Relaxed structures from a DFT study of the bcc Mo(110) / 15.5 O atoms per nm² / hcp Ru(0001) junction

They can include metastable forms and reference structures, such as a clean host or a free molecule. Learned potentials proposed many of the starting structures, and made any amorphous part.

The stack (Mo71O15Ru75), relaxed in r2SCAN under constraints:
161
Lattice="8.1495 0 0 1.4341 11.8579 0 0 0 34" pbc="T T F"
Mo 1.506 0.423 6.5
Mo 4.519 1.27 6.5
Mo 7.532 2.117 6.5
Mo 2.396 2.964 6.5
Mo 5.409 3.811 6.5
Mo 8.422 4.658 6.5
Mo 3.285 5.505 6.5
Mo 6.298 6.352 6.5
Mo 1.162 7.199 6.5
Mo 4.175 8.046 6.5
Mo 7.188 8.893 6.5
Mo 2.051 9.74 6.5
Mo 5.064 10.587 6.5
Mo 8.077 11.434 6.5
Mo 0 0 8.745
Mo 3.013 0.847 8.745
Mo 6.026 1.694 8.745
Mo 0.889 2.541 8.745
Mo 3.902 3.388 8.745
Mo 6.915 4.235 8.745
Mo 1.779 5.082 8.745
Mo 4.792 5.929 8.745
Mo 7.805 6.776 8.745
Mo 2.668 7.623 8.745
Mo 5.681 8.47 8.745
Mo 8.694 9.317 8.745
Mo 3.558 10.164 8.745
Mo 6.571 11.011 8.745
Mo 1.51 0.408 10.984
Mo 4.509 1.278 10.972
Mo 7.531 2.116 10.953
Mo 2.404 2.956 10.97
Mo 5.402 3.825 10.991
Mo 8.424 4.674 10.975
Mo 3.295 5.498 11.002
Mo 6.29 6.346 11
Mo 1.175 7.218 11.005
Mo 7.179 8.874 11.003
Mo 2.06 9.748 11
Mo 5.055 10.594 11.005
Mo 8.072 11.417 10.969
Mo 4.179 8.047 11.056
Mo 6.059 1.745 13.103
Mo 0.857 2.476 13.103
Mo 7.042 4.249 13.117
Mo 1.798 5.029 13.09
Mo 6.552 11.06 13.096
Mo 9.459 11.836 13.113
Mo 2.992 0.879 13.214
Mo 3.912 3.357 13.221
Mo 7.896 6.782 13.246
Mo 2.691 7.653 13.171
Mo 5.673 8.446 13.186
Mo 8.615 9.306 13.239
Mo 4.722 5.9 13.328
Mo 3.641 10.199 13.316
O 6.175 6.93 14.85
O 2.167 9.166 14.907
O 4.776 4.483 15.037
O 3.611 11.565 15.049
O 3.478 2.088 15.054
O 3.452 6.832 15.072
O 4.856 9.252 15.075
O 0.753 2.129 15.177
O 6.169 2.082 15.179
O 2.055 4.498 15.157
O 7.472 4.474 15.182
O 8.848 6.837 15.187
O 7.655 9.26 15.178
O 6.296 11.563 15.174
O 9.032 11.608 15.179
Mo 2.111 1.31 16.485
Mo 4.811 1.301 16.502
Mo 7.547 1.323 16.52
Mo 0.72 3.701 16.514
Mo 3.434 3.687 16.477
Mo 6.133 3.679 16.503
Mo 2.108 6.055 16.503
Mo 4.831 6.071 16.464
Mo 7.5 6.068 16.504
Mo 3.511 8.419 16.465
Mo 6.231 8.435 16.464
Mo 8.968 8.43 16.515
Mo 2.216 10.778 16.474
Mo 4.916 10.791 16.509
Mo 7.645 10.812 16.528
Ru 3.453 2.111 18.646
Ru 2.109 4.479 18.644
Ru 4.811 4.487 18.64
Ru 8.908 6.847 18.649
Ru 3.494 6.851 18.635
Ru 6.192 6.859 18.642
Ru 2.163 9.222 18.649
Ru 4.869 9.21 18.64
Ru 7.583 9.215 18.649
Ru 3.529 11.593 18.646
Ru 0.75 2.108 18.651
Ru 6.169 2.106 18.656
Ru 7.528 4.484 18.65
Ru 6.246 11.592 18.661
Ru 8.983 11.591 18.653
Ru 2.102 1.311 20.845
Ru 4.816 1.312 20.842
Ru 7.534 1.313 20.843
Ru 0.752 3.687 20.843
Ru 3.469 3.685 20.843
Ru 6.183 3.684 20.838
Ru 2.128 6.056 20.837
Ru 4.844 6.056 20.843
Ru 7.557 6.057 20.841
Ru 3.506 8.425 20.838
Ru 6.221 8.428 20.843
Ru 8.942 8.427 20.839
Ru 2.169 10.797 20.845
Ru 4.881 10.796 20.84
Ru 7.601 10.798 20.839
Ru 0.743 2.109 22.942
Ru 3.459 2.109 22.942
Ru 6.176 2.109 22.941
Ru 2.114 4.481 22.94
Ru 4.83 4.481 22.942
Ru 7.546 4.48 22.943
Ru 3.487 6.851 22.942
Ru 6.204 6.851 22.942
Ru 8.921 6.85 22.942
Ru 2.147 9.222 22.942
Ru 4.864 9.223 22.943
Ru 7.58 9.222 22.941
Ru 3.522 11.595 22.943
Ru 6.238 11.594 22.941
Ru 8.955 11.594 22.942
Ru 2.098 1.316 25.055
Ru 4.815 1.316 25.055
Ru 7.531 1.316 25.055
Ru 0.755 3.687 25.055
Ru 3.472 3.687 25.055
Ru 6.188 3.687 25.055
Ru 2.129 6.059 25.055
Ru 4.845 6.059 25.055
Ru 7.562 6.059 25.055
Ru 3.502 8.43 25.055
Ru 6.218 8.43 25.055
Ru 8.935 8.43 25.055
Ru 2.159 10.802 25.055
Ru 4.875 10.802 25.055
Ru 7.592 10.802 25.055
Ru 0.743 2.109 27.176
Ru 3.459 2.109 27.176
Ru 6.176 2.109 27.176
Ru 2.116 4.481 27.176
Ru 4.833 4.481 27.176
Ru 7.549 4.481 27.176
Ru 3.489 6.852 27.176
Ru 6.206 6.852 27.176
Ru 8.922 6.852 27.176
Ru 2.146 9.224 27.176
Ru 4.863 9.224 27.176
Ru 7.579 9.224 27.176
Ru 3.52 11.595 27.176
Ru 6.236 11.595 27.176
Ru 8.953 11.595 27.176

The stack (Mo71O15Ru75), relaxed in r2SCAN under constraints:
161
Lattice="8.1495 0 0 1.4341 11.8579 0 0 0 34" pbc="T T F"
Mo 1.506 0.423 6.5
Mo 4.519 1.27 6.5
Mo 7.532 2.117 6.5
Mo 2.396 2.964 6.5
Mo 5.409 3.811 6.5
Mo 8.422 4.658 6.5
Mo 3.285 5.505 6.5
Mo 6.298 6.352 6.5
Mo 1.162 7.199 6.5
Mo 4.175 8.046 6.5
Mo 7.188 8.893 6.5
Mo 2.051 9.74 6.5
Mo 5.064 10.587 6.5
Mo 8.077 11.434 6.5
Mo 0 0 8.745
Mo 3.013 0.847 8.745
Mo 6.026 1.694 8.745
Mo 0.889 2.541 8.745
Mo 3.902 3.388 8.745
Mo 6.915 4.235 8.745
Mo 1.779 5.082 8.745
Mo 4.792 5.929 8.745
Mo 7.805 6.776 8.745
Mo 2.668 7.623 8.745
Mo 5.681 8.47 8.745
Mo 8.694 9.317 8.745
Mo 3.558 10.164 8.745
Mo 6.571 11.011 8.745
Mo 1.515 0.443 11.003
Mo 7.519 2.099 11.004
Mo 2.404 2.971 11
Mo 5.399 3.819 11.002
Mo 8.42 4.643 10.975
Mo 3.292 5.491 10.991
Mo 6.29 6.361 10.97
Mo 1.163 7.201 10.953
Mo 4.186 8.039 10.972
Mo 7.184 8.909 10.984
Mo 2.056 9.757 10.968
Mo 5.073 10.58 11.005
Mo 8.068 11.426 11
Mo 4.515 1.27 11.056
Mo 6.897 4.288 13.09
Mo 1.652 5.068 13.118
Mo 7.836 6.841 13.103
Mo 2.635 7.572 13.103
Mo 8.818 9.339 13.113
Mo 3.576 10.115 13.096
Mo 0.08 0.011 13.238
Mo 3.021 0.871 13.186
Mo 6.003 1.664 13.172
Mo 0.799 2.535 13.246
Mo 4.782 5.961 13.222
Mo 5.702 8.438 13.214
Mo 3.973 3.417 13.328
Mo 6.488 10.976 13.316
O 2.517 2.388 14.848
O 6.524 0.153 14.906
O 3.916 4.835 15.036
O 6.516 9.611 15.049
O 3.835 0.067 15.075
O 5.24 2.487 15.072
O 5.214 7.23 15.054
O 1.037 0.059 15.178
O 7.994 2.482 15.187
O 1.22 4.845 15.182
O 6.637 4.82 15.157
O 2.523 7.236 15.179
O 7.94 7.189 15.177
O 3.83 9.613 15.174
O 9.243 9.568 15.179
Mo 2.461 0.883 16.464
Mo 5.181 0.899 16.465
Mo 7.873 0.889 16.515
Mo 3.86 3.248 16.464
Mo 1.192 3.25 16.504
Mo 6.584 3.264 16.503
Mo 2.559 5.639 16.503
Mo 5.258 5.631 16.477
Mo 7.972 5.618 16.514
Mo 1.145 7.996 16.52
Mo 3.882 8.017 16.502
Mo 6.581 8.008 16.485
Mo 2.481 10.364 16.529
Mo 5.21 10.385 16.509
Mo 7.91 10.398 16.474
Ru 1.108 0.104 18.649
Ru 3.823 0.108 18.64
Ru 6.529 0.096 18.649
Ru 2.5 2.46 18.642
Ru 5.198 2.467 18.635
Ru 7.934 2.471 18.649
Ru 3.881 4.832 18.64
Ru 6.583 4.839 18.644
Ru 5.239 7.207 18.646
Ru 6.597 9.583 18.646
Ru 1.164 4.834 18.65
Ru 2.523 7.213 18.656
Ru 7.942 7.211 18.651
Ru 3.88 9.584 18.661
Ru 9.293 9.585 18.653
Ru 2.471 0.891 20.843
Ru 5.186 0.893 20.838
Ru 7.9 0.891 20.839
Ru 1.135 3.261 20.841
Ru 3.848 3.262 20.843
Ru 6.564 3.263 20.837
Ru 2.509 5.634 20.837
Ru 5.223 5.633 20.843
Ru 7.94 5.632 20.843
Ru 1.158 8.005 20.843
Ru 3.876 8.007 20.842
Ru 6.59 8.007 20.845
Ru 2.525 10.378 20.839
Ru 5.244 10.381 20.84
Ru 7.957 10.38 20.845
Ru 1.112 0.097 22.941
Ru 3.827 0.096 22.943
Ru 6.545 0.097 22.942
Ru 2.488 2.467 22.942
Ru 5.205 2.467 22.942
Ru 7.92 2.468 22.941
Ru 1.146 4.838 22.942
Ru 3.862 4.837 22.942
Ru 6.578 4.837 22.94
Ru 2.516 7.21 22.941
Ru 5.233 7.209 22.942
Ru 7.949 7.21 22.942
Ru 1.171 9.582 22.942
Ru 3.887 9.582 22.941
Ru 6.604 9.581 22.943
Ru 2.473 0.888 25.055
Ru 5.19 0.888 25.055
Ru 7.906 0.888 25.055
Ru 1.13 3.26 25.055
Ru 3.847 3.26 25.055
Ru 6.563 3.26 25.055
Ru 2.504 5.631 25.055
Ru 5.22 5.631 25.055
Ru 7.937 5.631 25.055
Ru 1.161 8.003 25.055
Ru 3.877 8.003 25.055
Ru 6.594 8.003 25.055
Ru 2.534 10.374 25.055
Ru 5.251 10.374 25.055
Ru 7.967 10.374 25.055
Ru 1.112 0.095 27.176
Ru 3.829 0.095 27.176
Ru 6.545 0.095 27.176
Ru 2.486 2.466 27.176
Ru 5.202 2.466 27.176
Ru 7.919 2.466 27.176
Ru 1.143 4.838 27.176
Ru 3.859 4.838 27.176
Ru 6.576 4.838 27.176
Ru 2.516 7.209 27.176
Ru 5.233 7.209 27.176
Ru 7.949 7.209 27.176
Ru 1.173 9.581 27.176
Ru 3.89 9.581 27.176
Ru 6.606 9.581 27.176

The stack (Mo71O15Ru75), relaxed in r2SCAN under constraints:
161
Lattice="8.1495 0 0 1.4341 11.8579 0 0 0 34" pbc="T T F"
Mo 1.506 0.423 6.5
Mo 4.519 1.27 6.5
Mo 7.532 2.117 6.5
Mo 2.396 2.964 6.5
Mo 5.409 3.811 6.5
Mo 8.422 4.658 6.5
Mo 3.285 5.505 6.5
Mo 6.298 6.352 6.5
Mo 1.162 7.199 6.5
Mo 4.175 8.046 6.5
Mo 7.188 8.893 6.5
Mo 2.051 9.74 6.5
Mo 5.064 10.587 6.5
Mo 8.077 11.434 6.5
Mo 0 0 8.745
Mo 3.013 0.847 8.745
Mo 6.026 1.694 8.745
Mo 0.889 2.541 8.745
Mo 3.902 3.388 8.745
Mo 6.915 4.235 8.745
Mo 1.779 5.082 8.745
Mo 4.792 5.929 8.745
Mo 7.805 6.776 8.745
Mo 2.668 7.623 8.745
Mo 5.681 8.47 8.745
Mo 8.694 9.317 8.745
Mo 3.558 10.164 8.745
Mo 6.571 11.011 8.745
Mo 1.497 0.431 11.002
Mo 4.517 1.256 10.975
Mo 7.539 2.104 10.991
Mo 2.387 2.973 10.97
Mo 5.41 3.813 10.954
Mo 8.433 4.651 10.973
Mo 3.283 5.52 10.984
Mo 6.304 6.369 10.968
Mo 1.172 7.193 11.006
Mo 4.166 8.038 11
Mo 7.197 8.913 11.004
Mo 5.051 10.569 11.005
Mo 8.085 11.441 11.001
Mo 2.047 9.74 11.056
Mo 2.994 0.901 13.091
Mo 5.9 1.679 13.118
Mo 3.934 3.453 13.104
Mo 6.882 4.183 13.104
Mo 4.916 5.953 13.114
Mo 7.824 6.726 13.098
Mo 0.878 2.572 13.221
Mo 1.8 5.049 13.214
Mo 5.763 8.478 13.236
Mo 8.703 9.341 13.189
Mo 3.534 10.133 13.171
Mo 6.478 11.005 13.246
Mo 0.07 0.029 13.328
Mo 2.59 7.586 13.312
O 4.056 8.619 14.928
O 8.201 10.858 14.856
O 8.166 1.446 15.038
O 1.314 3.841 15.055
O 2.615 6.222 15.051
O 1.368 8.536 15.078
O 2.774 10.954 15.074
O 2.737 1.43 15.159
O 5.47 1.455 15.183
O 4.039 3.8 15.178
O 6.772 3.846 15.18
O 5.343 6.178 15.181
O 8.079 6.224 15.175
O 6.719 8.527 15.179
O 5.527 10.949 15.188
Mo 1.358 2.242 16.478
Mo 4.071 2.228 16.516
Mo 6.808 2.25 16.504
Mo 2.681 4.618 16.486
Mo 5.394 4.606 16.521
Mo 8.13 4.628 16.504
Mo 1.31 6.996 16.51
Mo 4.009 7.008 16.476
Mo 6.73 6.975 16.529
Mo 2.713 9.368 16.468
Mo 5.407 9.357 16.517
Mo 8.143 9.351 16.466
Mo 4.118 11.732 16.504
Mo 6.875 11.718 16.505
Mo 9.544 11.716 16.465
Ru 2.682 1.45 18.646
Ru 8.13 1.442 18.642
Ru 1.338 3.818 18.647
Ru 2.696 6.193 18.648
Ru 1.356 8.576 18.642
Ru 2.731 10.936 18.637
Ru 8.183 10.929 18.643
Ru 5.412 1.445 18.652
Ru 4.041 3.821 18.653
Ru 6.772 3.823 18.657
Ru 5.393 6.196 18.655
Ru 8.129 6.195 18.663
Ru 4.062 8.565 18.651
Ru 6.791 8.572 18.651
Ru 5.467 10.94 18.651
Ru 1.322 2.244 20.844
Ru 4.04 2.242 20.844
Ru 6.758 2.244 20.839
Ru 2.689 4.617 20.846
Ru 5.407 4.615 20.844
Ru 8.125 4.617 20.843
Ru 1.344 6.991 20.842
Ru 4.057 6.99 20.847
Ru 6.774 6.988 20.841
Ru 2.719 9.361 20.839
Ru 5.433 9.359 20.84
Ru 8.154 9.359 20.845
Ru 4.098 11.731 20.839
Ru 6.819 11.73 20.842
Ru 9.531 11.73 20.844
Ru 2.678 1.448 22.942
Ru 5.395 1.449 22.944
Ru 8.111 1.447 22.944
Ru 1.333 3.82 22.943
Ru 4.049 3.82 22.943
Ru 6.766 3.82 22.943
Ru 2.704 6.192 22.944
Ru 5.421 6.192 22.943
Ru 8.137 6.192 22.942
Ru 1.361 8.564 22.944
Ru 4.079 8.565 22.943
Ru 6.795 8.565 22.943
Ru 2.739 10.935 22.944
Ru 5.454 10.936 22.943
Ru 8.172 10.935 22.943
Ru 1.32 2.241 25.056
Ru 4.037 2.241 25.056
Ru 6.753 2.241 25.056
Ru 2.694 4.613 25.056
Ru 5.41 4.613 25.056
Ru 8.127 4.613 25.056
Ru 1.351 6.984 25.056
Ru 4.067 6.984 25.056
Ru 6.784 6.984 25.056
Ru 2.724 9.356 25.056
Ru 5.441 9.356 25.056
Ru 8.157 9.356 25.056
Ru 4.098 11.727 25.056
Ru 6.814 11.727 25.056
Ru 9.531 11.727 25.056
Ru 2.676 1.448 27.177
Ru 5.393 1.448 27.177
Ru 8.109 1.448 27.177
Ru 1.333 3.819 27.177
Ru 4.049 3.819 27.177
Ru 6.766 3.819 27.177
Ru 2.706 6.191 27.177
Ru 5.423 6.191 27.177
Ru 8.139 6.191 27.177
Ru 1.363 8.562 27.177
Ru 4.08 8.562 27.177
Ru 6.796 8.562 27.177
Ru 2.737 10.934 27.177
Ru 5.453 10.934 27.177
Ru 8.17 10.934 27.177

The stack (Mo70O15Ru76), relaxed in r2SCAN under constraints:
161
Lattice="8.1495 0 0 1.4341 11.8579 0 0 0 34" pbc="T T F"
Mo 1.506 0.423 6.5
Mo 4.519 1.27 6.5
Mo 7.532 2.117 6.5
Mo 2.396 2.964 6.5
Mo 5.409 3.811 6.5
Mo 8.422 4.658 6.5
Mo 3.285 5.505 6.5
Mo 6.298 6.352 6.5
Mo 1.162 7.199 6.5
Mo 4.175 8.046 6.5
Mo 7.188 8.893 6.5
Mo 2.051 9.74 6.5
Mo 5.064 10.587 6.5
Mo 8.077 11.434 6.5
Mo 0 0 8.745
Mo 3.013 0.847 8.745
Mo 6.026 1.694 8.745
Mo 0.889 2.541 8.745
Mo 3.902 3.388 8.745
Mo 6.915 4.235 8.745
Mo 1.779 5.082 8.745
Mo 4.792 5.929 8.745
Mo 7.805 6.776 8.745
Mo 2.668 7.623 8.745
Mo 5.681 8.47 8.745
Mo 8.694 9.317 8.745
Mo 3.558 10.164 8.745
Mo 6.571 11.011 8.745
Mo 1.493 0.422 11.006
Mo 4.519 1.285 10.999
Mo 7.535 2.116 11.039
Mo 2.377 2.949 10.994
Mo 5.413 3.825 11.019
Mo 8.417 4.677 10.996
Mo 3.287 5.493 10.985
Mo 6.305 6.341 11.006
Mo 1.16 7.216 10.966
Mo 4.178 8.04 10.957
Mo 7.199 8.884 10.97
Mo 2.047 9.758 10.995
Mo 5.065 10.601 10.972
Mo 8.087 11.414 10.979
Mo 6.051 1.663 13.144
Mo 1.751 5.127 13.098
Mo 2.696 7.668 13.101
Mo 5.63 8.418 13.105
Mo 3.681 10.181 13.118
Mo 6.591 10.955 13.09
Mo 0.86 2.544 13.185
Mo 3.79 3.383 13.244
Mo 4.649 5.935 13.206
Mo 7.82 6.82 13.239
Mo 8.702 9.319 13.227
Mo 3.103 0.861 13.253
Mo 6.992 4.252 13.296
Mo 9.516 11.848 13.319
O 5.53 3.155 14.487
O 6.964 5.734 14.838
O 1.313 1.038 14.879
O 6.739 0.969 15.123
O 8.142 3.371 15.068
O 8.21 8.065 15.061
O 1.352 10.458 15.053
O 3.985 0.988 15.215
O 2.82 3.379 15.212
O 1.442 5.659 15.187
O 4.204 5.672 15.218
O 2.75 8.041 15.189
O 5.478 8.092 15.181
O 4.048 10.448 15.189
O 6.775 10.485 15.175
Mo 6.732 2.608 16.441
Mo 2.628 0.191 16.509
Mo 5.388 0.187 16.521
Mo 8.11 0.2 16.48
Mo 1.347 2.568 16.473
Mo 8.139 4.932 16.479
Mo 6.829 7.246 16.47
Mo 1.381 7.27 16.511
Mo 4.12 7.282 16.535
Mo 2.705 9.651 16.51
Mo 5.441 9.669 16.522
Mo 8.151 9.661 16.488
Mo 4.123 2.574 16.554
Mo 2.78 4.932 16.557
Ru 5.451 4.938 16.737
Ru 1.32 0.988 18.643
Ru 6.774 0.988 18.637
Ru 1.373 10.468 18.645
Ru 4.031 0.971 18.662
Ru 2.7 3.334 18.675
Ru 5.441 3.334 18.711
Ru 8.143 3.341 18.656
Ru 1.363 5.71 18.668
Ru 4.089 5.727 18.731
Ru 6.824 5.725 18.709
Ru 2.732 8.089 18.666
Ru 5.465 8.097 18.67
Ru 8.164 8.094 18.652
Ru 4.092 10.465 18.656
Ru 6.821 10.456 18.653
Ru 5.403 0.179 20.844
Ru 6.78 2.547 20.841
Ru 2.721 4.925 20.848
Ru 8.154 4.923 20.845
Ru 4.091 7.302 20.848
Ru 2.743 9.67 20.85
Ru 2.68 0.182 20.855
Ru 8.119 0.181 20.853
Ru 1.343 2.55 20.868
Ru 4.067 2.55 20.851
Ru 5.443 4.926 20.893
Ru 1.376 7.299 20.852
Ru 6.815 7.298 20.85
Ru 5.461 9.674 20.858
Ru 8.18 9.67 20.852
Ru 1.33 0.976 22.96
Ru 4.048 0.975 22.955
Ru 6.761 0.977 22.955
Ru 2.704 3.348 22.964
Ru 5.423 3.343 22.958
Ru 8.139 3.349 22.966
Ru 1.364 5.722 22.952
Ru 4.079 5.722 22.963
Ru 6.8 5.723 22.961
Ru 2.736 8.092 22.954
Ru 5.453 8.094 22.963
Ru 8.168 8.093 22.953
Ru 1.391 10.465 22.957
Ru 4.106 10.463 22.958
Ru 6.825 10.466 22.955
Ru 2.688 0.184 25.071
Ru 5.405 0.184 25.071
Ru 8.121 0.184 25.071
Ru 1.345 2.556 25.071
Ru 4.061 2.556 25.071
Ru 6.778 2.556 25.071
Ru 2.718 4.927 25.071
Ru 5.435 4.927 25.071
Ru 8.151 4.927 25.071
Ru 1.375 7.299 25.071
Ru 4.092 7.299 25.071
Ru 6.808 7.299 25.071
Ru 2.749 9.67 25.071
Ru 5.465 9.67 25.071
Ru 8.182 9.67 25.071
Ru 1.332 0.978 27.192
Ru 4.049 0.978 27.192
Ru 6.766 0.978 27.192
Ru 2.706 3.349 27.192
Ru 5.422 3.349 27.192
Ru 8.139 3.349 27.192
Ru 1.363 5.721 27.192
Ru 4.079 5.721 27.192
Ru 6.796 5.721 27.192
Ru 2.736 8.092 27.192
Ru 5.453 8.092 27.192
Ru 8.169 8.092 27.192
Ru 1.393 10.464 27.192
Ru 4.11 10.464 27.192
Ru 6.826 10.464 27.192

The stack (Mo70O15Ru75), relaxed in r2SCAN under constraints:
160
Lattice="8.1495 0 0 1.4341 11.8579 0 0 0 34" pbc="T T F"
Mo 1.506 0.423 6.5
Mo 4.519 1.27 6.5
Mo 7.532 2.117 6.5
Mo 2.396 2.964 6.5
Mo 5.409 3.811 6.5
Mo 8.422 4.658 6.5
Mo 3.285 5.505 6.5
Mo 6.298 6.352 6.5
Mo 1.162 7.199 6.5
Mo 4.175 8.046 6.5
Mo 7.188 8.893 6.5
Mo 2.051 9.74 6.5
Mo 5.064 10.587 6.5
Mo 8.077 11.434 6.5
Mo 0 0 8.745
Mo 3.013 0.847 8.745
Mo 6.026 1.694 8.745
Mo 0.889 2.541 8.745
Mo 3.902 3.388 8.745
Mo 6.915 4.235 8.745
Mo 1.779 5.082 8.745
Mo 4.792 5.929 8.745
Mo 7.805 6.776 8.745
Mo 2.668 7.623 8.745
Mo 5.681 8.47 8.745
Mo 8.694 9.317 8.745
Mo 3.558 10.164 8.745
Mo 6.571 11.011 8.745
Mo 7.528 2.115 10.948
Mo 1.509 0.404 10.98
Mo 4.503 1.287 10.976
Mo 2.395 2.955 10.958
Mo 5.395 3.837 11.009
Mo 8.422 4.676 10.975
Mo 3.296 5.492 11.012
Mo 6.293 6.345 11.001
Mo 1.182 7.217 10.998
Mo 7.184 8.87 10.993
Mo 2.063 9.742 11.004
Mo 5.055 10.596 10.992
Mo 8.073 11.414 10.963
Mo 4.183 8.035 11.064
Mo 6.064 1.727 13.096
Mo 0.862 2.476 13.087
Mo 7.044 4.227 13.118
Mo 1.798 5.034 13.084
Mo 6.552 11.061 13.081
Mo 9.457 11.842 13.103
Mo 2.988 0.864 13.212
Mo 2.693 7.63 13.207
Mo 5.687 8.466 13.179
Mo 8.607 9.296 13.245
Mo 3.912 3.384 13.285
Mo 7.86 6.77 13.256
Mo 3.639 10.183 13.311
Mo 4.712 5.943 13.467
O 6.241 6.97 14.672
O 2.163 9.142 14.79
O 4.77 4.41 14.928
O 3.48 2.067 15.02
O 3.481 6.802 15.004
O 3.619 11.551 15.035
O 2.063 4.482 15.132
O 4.863 9.225 15.053
O 0.755 2.131 15.161
O 6.172 2.095 15.16
O 7.459 4.483 15.168
O 8.856 6.8 15.184
O 7.661 9.217 15.185
O 6.3 11.548 15.161
O 9.041 11.59 15.171
Mo 3.557 8.324 16.437
Mo 6.209 8.359 16.442
Mo 2.23 10.732 16.446
Mo 2.12 1.311 16.463
Mo 4.817 1.299 16.481
Mo 7.544 1.323 16.496
Mo 0.718 3.706 16.484
Mo 3.463 3.718 16.455
Mo 6.091 3.724 16.48
Mo 2.176 6.041 16.475
Mo 7.452 6.059 16.497
Mo 8.985 8.389 16.512
Mo 4.92 10.758 16.484
Mo 7.646 10.779 16.508
Ru 0.755 2.095 18.619
Ru 3.456 2.092 18.619
Ru 6.176 2.088 18.623
Ru 2.118 4.462 18.624
Ru 4.813 4.505 18.639
Ru 7.522 4.47 18.632
Ru 3.525 6.817 18.639
Ru 6.17 6.826 18.65
Ru 8.915 6.821 18.614
Ru 2.174 9.206 18.623
Ru 4.871 9.181 18.62
Ru 7.585 9.197 18.612
Ru 3.536 11.58 18.61
Ru 6.25 11.568 18.627
Ru 8.987 11.569 18.616
Ru 2.108 1.294 20.812
Ru 4.822 1.292 20.807
Ru 7.54 1.296 20.812
Ru 0.754 3.664 20.805
Ru 3.482 3.664 20.8
Ru 6.179 3.665 20.793
Ru 2.137 6.046 20.79
Ru 4.846 6.037 20.825
Ru 7.556 6.047 20.796
Ru 3.506 8.398 20.794
Ru 6.232 8.401 20.795
Ru 8.949 8.409 20.794
Ru 2.174 10.776 20.811
Ru 4.885 10.781 20.803
Ru 7.607 10.778 20.802
Ru 0.749 2.09 22.913
Ru 3.464 2.091 22.909
Ru 6.182 2.091 22.909
Ru 2.119 4.462 22.901
Ru 4.836 4.459 22.916
Ru 7.553 4.46 22.903
Ru 3.492 6.834 22.914
Ru 6.212 6.834 22.915
Ru 8.927 6.829 22.905
Ru 2.154 9.2 22.91
Ru 4.871 9.203 22.902
Ru 7.584 9.2 22.907
Ru 3.527 11.572 22.912
Ru 6.244 11.573 22.908
Ru 8.961 11.574 22.91
Ru 2.105 1.296 25.022
Ru 4.821 1.296 25.022
Ru 7.538 1.296 25.022
Ru 0.762 3.667 25.022
Ru 3.478 3.667 25.022
Ru 6.195 3.667 25.022
Ru 2.135 6.039 25.022
Ru 4.851 6.039 25.022
Ru 7.568 6.039 25.022
Ru 3.508 8.411 25.022
Ru 6.225 8.411 25.022
Ru 8.941 8.411 25.022
Ru 2.165 10.782 25.022
Ru 4.882 10.782 25.022
Ru 7.598 10.782 25.022
Ru 0.749 2.089 27.143
Ru 3.466 2.089 27.143
Ru 6.182 2.089 27.143
Ru 2.122 4.461 27.143
Ru 4.839 4.461 27.143
Ru 7.555 4.461 27.143
Ru 3.496 6.832 27.143
Ru 6.212 6.832 27.143
Ru 8.929 6.832 27.143
Ru 2.153 9.204 27.143
Ru 4.869 9.204 27.143
Ru 7.586 9.204 27.143
Ru 3.526 11.576 27.143
Ru 6.243 11.576 27.143
Ru 8.959 11.576 27.143
